Relaxed surfaces of PtIrCo2 (Cmcm)

Miller indices refer to the conventional cell with roughly a = 5.3 Å, b = 9.1 Å, c = 4.2 Å. A slab's termination, or an adsorbate's site, needn't be the most stable one. Unless it was free, the lattice is the bulk crystal's, which may come from another functional.

A (010) slab (8 Co, 4 Ir and 4 Pt atoms, net moment 22.4 μB), relaxed in r2SCAN:
16
Lattice="4.2469 0 0 0 5.4172 0 0 0 21.896" pbc="T T F"
Co 1.062 1.336 7.296
Co 1.062 4.082 7.296
Pt 3.185 2.709 7.773
Ir 3.185 0 7.869
Ir 1.062 2.709 9.515
Pt 1.062 0 9.56
Co 3.185 1.424 10.164
Co 3.185 3.993 10.164
Co 1.062 1.424 11.732
Co 1.062 3.993 11.732
Pt 3.185 0 12.336
Ir 3.185 2.709 12.381
Ir 1.062 0 14.027
Pt 1.062 2.709 14.122
Co 3.185 1.336 14.6
Co 3.185 4.082 14.6

A (010) slab with O added as an adsorbate (16 Co, 8 Ir, 1 O and 8 Pt atoms, net moment 44.3 μB), relaxed in r2SCAN with the first 16 atoms held:
33
Lattice="4.2469 5.4172 0 -4.2469 5.4172 0 0 0 21.896" pbc="T T F"
Co -3.185 4.082 6.046
Co 1.062 4.082 6.046
Co -3.185 6.753 6.046
Co 1.062 6.753 6.046
Pt -1.062 2.709 6.523
Pt -1.062 8.126 6.523
Ir -1.062 5.417 6.619
Ir 3.185 5.417 6.619
Ir 1.062 2.709 8.265
Pt -3.185 5.417 8.31
Pt 1.062 5.417 8.31
Ir 1.062 8.126 8.265
Co -1.062 1.424 8.914
Co -1.062 3.993 8.914
Co -1.062 6.841 8.914
Co -1.062 9.41 8.914
Co 1.064 1.434 10.479
Co 1.061 3.989 10.483
Co 1.061 6.846 10.483
Co 1.064 9.401 10.479
Pt -1.096 5.417 11.076
Pt 3.208 5.417 11.089
Ir -1.054 2.686 11.153
Ir -1.054 8.149 11.153
Ir 1.038 5.417 12.737
Ir -3.112 5.417 12.825
Pt 1.066 2.726 12.852
Pt 1.066 8.108 12.852
Co -1.048 4.067 13.352
Co 3.129 4.092 13.428
Co 3.129 6.742 13.428
Co -1.048 6.767 13.352
O 4.064 5.417 14.354
